Relaxed structures: Hg0.5Mg0.5Se0.9375Te0.0625/In0.375Al0.625As0.1875Sb0.8125 on InAs(110)

Each layer is strained to the substrate's lattice, and an alloy is one quasirandom cell.

Bulk Hg0.5Mg0.5Se0.9375Te0.0625, strained in its (110) plane (8 Hg, 8 Mg, 15 Se and 1 Te atoms), relaxed in r2SCAN+rVV10:
32
Lattice="8.6069 0 0 0 12.172 0 0 0 8.5726" pbc="T T T"
Hg 0.071 0.046 1.073
Hg 4.292 0.041 1.124
Se 6.359 4.569 1.112
Se 2.188 4.665 1.077
Mg 4.306 6.135 1.081
Hg 8.539 6.119 1.112
Te 6.482 10.516 1.09
Se 2.171 10.575 1.134
Se 8.562 1.613 3.227
Hg 2.169 3.088 3.231
Mg 6.432 3.074 3.205
Se 4.286 7.574 3.224
Mg 2.172 9.061 3.227
Se 4.355 1.558 3.322
Se 0.015 7.646 3.331
Mg 6.43 8.99 3.37
Se 6.457 4.645 5.256
Mg 4.309 6.081 5.323
Se 2.227 10.63 5.277
Hg 8.605 12.101 5.316
Se 2.156 4.711 5.355
Mg 8.605 6.076 5.37
Se 6.364 10.605 5.358
Mg 4.3 12.164 5.37
Hg 6.441 3.084 7.441
Se 8.563 7.59 7.437
Mg 6.433 9.029 7.369
Se 0.019 1.55 7.456
Se 4.285 1.496 7.456
Hg 2.172 3.115 7.484
Se 4.367 7.504 7.47
Hg 2.188 9.099 7.483

Bulk In0.375Al0.625As0.1875Sb0.8125, strained in its (110) plane (10 Al, 3 As, 6 In and 13 Sb atoms), relaxed in r2SCAN+rVV10:
32
Lattice="8.6069 0 0 0 12.172 0 0 0 8.9062" pbc="T T T"
Sb 6.409 10.5 1.146
In 8.563 0.062 1.237
Sb 6.47 4.638 1.243
As 2.125 4.74 1.167
Al 4.216 6.044 1.166
Al 0.072 6.141 1.237
Sb 2.188 10.608 1.247
Al 4.332 12.114 1.156
Sb 4.39 1.473 3.323
As 8.536 1.645 3.323
Al 6.531 3.019 3.326
In 2.114 3.111 3.26
As 0.013 7.588 3.315
Sb 4.287 7.58 3.323
Al 2.056 9.007 3.336
Al 6.547 8.986 3.324
In 8.581 0.086 5.441
Sb 6.484 4.623 5.427
Al 8.589 6.227 5.43
Sb 2.19 10.609 5.426
Sb 2.134 4.714 5.543
Al 4.333 6.128 5.524
Sb 6.413 10.503 5.533
Al 4.321 12.134 5.519
Sb 4.28 1.377 7.806
Sb 0.017 1.532 7.807
In 6.425 3.152 7.795
Sb 4.376 7.473 7.817
Sb 8.54 7.487 7.806
In 2.151 9.141 7.788
Al 6.461 9.087 7.806
In 2.173 3.224 7.903

A superlattice of the two layers (20 Al, 6 As, 16 Hg, 12 In, 16 Mg, 26 Sb, 30 Se and 2 Te atoms), relaxed in r2SCAN:
128
Lattice="8.6069 0 0 0 12.172 0 0 0 34.9578" pbc="T T T"
Hg 8.547 6.216 0.907
Hg 4.266 0.088 0.965
Hg 0.084 12.123 1
Te 6.441 10.415 1.119
Se 2.163 4.567 1.188
Se 6.411 4.476 1.262
Mg 4.317 5.953 1.271
Se 2.197 10.472 1.252
Se 8.551 1.397 3.296
Hg 2.168 2.834 3.29
Mg 6.455 2.875 3.304
Mg 2.141 8.891 3.304
Se 4.382 1.358 3.363
Se 4.276 7.433 3.358
Se 0.012 7.451 3.357
Mg 6.45 8.797 3.389
Se 6.452 4.47 5.32
Se 2.218 10.461 5.337
Se 2.164 4.525 5.383
Mg 0.001 5.876 5.391
Mg 4.312 5.899 5.428
Se 6.364 10.412 5.378
Hg 8.593 11.932 5.412
Mg 4.3 11.974 5.412
Mg 6.451 8.822 7.382
Se 4.274 1.303 7.511
Se 0.016 1.39 7.533
Hg 6.42 2.901 7.506
Hg 2.177 2.959 7.537
Se 8.572 7.383 7.475
Hg 2.182 8.919 7.532
Se 4.371 7.328 7.553
Se 6.365 4.392 9.747
Se 2.196 4.496 9.719
Mg 4.321 5.954 9.726
Te 6.479 10.31 9.694
Se 2.16 10.403 9.748
Hg 0.043 12.042 9.713
Hg 8.54 5.956 9.761
Hg 4.299 12.027 9.772
Mg 6.449 2.898 11.836
Mg 2.161 8.879 11.816
Se 8.569 1.44 11.863
Hg 2.184 2.917 11.878
Se 4.281 7.406 11.866
Se 4.375 1.378 11.975
Se 0.01 7.471 12.004
Mg 6.428 8.817 12
Se 6.452 4.488 13.846
Se 2.246 10.458 13.835
Mg 4.303 5.882 13.942
Hg 0.012 11.899 13.934
Se 2.166 4.512 14.017
Mg 0.008 5.865 14.019
Se 6.362 10.415 14.006
Mg 4.302 12.001 14.035
Se 0.03 1.499 15.983
Se 4.266 1.385 16.144
Se 4.316 7.391 16.084
Mg 6.46 8.869 16.05
Hg 6.47 3.127 16.208
Se 0.004 7.422 16.156
Hg 2.167 9.214 16.224
Hg 2.121 3.19 16.394
Al 4.37 0.092 18.184
Al 4.22 6.179 18.181
Sb 6.398 10.608 18.204
In 8.517 0.194 18.257
As 2.126 4.893 18.321
Al 0.07 6.28 18.308
Sb 6.469 4.773 18.351
Sb 2.194 10.798 18.392
As 8.536 1.803 20.347
Sb 4.392 1.615 20.371
Al 6.527 3.173 20.446
In 2.124 3.261 20.403
Sb 4.298 7.73 20.353
As 8.603 7.754 20.377
Al 2.056 9.151 20.448
Al 6.539 9.19 20.418
In 8.576 0.239 22.475
Sb 6.481 4.776 22.545
Al 8.58 6.388 22.49
Sb 2.186 10.753 22.54
Al 4.318 0.112 22.575
Al 4.331 6.29 22.577
Sb 6.408 10.659 22.645
Sb 2.128 4.883 22.659
Sb 4.277 1.535 24.858
Sb 0.019 1.679 24.862
In 6.427 3.303 24.918
Sb 4.373 7.628 24.884
Sb 8.534 7.644 24.87
Al 6.457 9.242 24.907
In 2.146 9.299 24.917
In 2.17 3.377 25.007
Al 4.329 0.102 27.109
Al 4.215 6.204 27.147
Sb 6.402 10.66 27.143
In 8.56 0.217 27.21
As 2.124 4.899 27.166
Al 0.072 6.298 27.199
Sb 6.469 4.797 27.273
Sb 2.189 10.768 27.285
Sb 4.39 1.64 29.264
As 8.534 1.796 29.308
In 2.109 3.268 29.26
Sb 4.287 7.731 29.313
As 0.014 7.758 29.256
Al 6.542 9.144 29.316
Al 6.534 3.178 29.367
Al 2.06 9.171 29.387
Al 8.584 6.386 31.338
Al 4.318 0.099 31.422
In 8.573 0.258 31.443
Sb 6.486 4.775 31.492
Sb 2.129 4.891 31.529
Al 4.335 6.305 31.534
Sb 6.41 10.666 31.516
Sb 2.182 10.758 31.511
Sb 8.54 7.736 33.626
Sb 4.28 1.556 33.656
In 2.162 3.321 33.833
Al 6.387 9.203 33.757
Sb 0.016 1.629 33.857
In 6.436 3.271 33.871
Sb 4.408 7.507 33.881
In 2.25 9.236 33.877
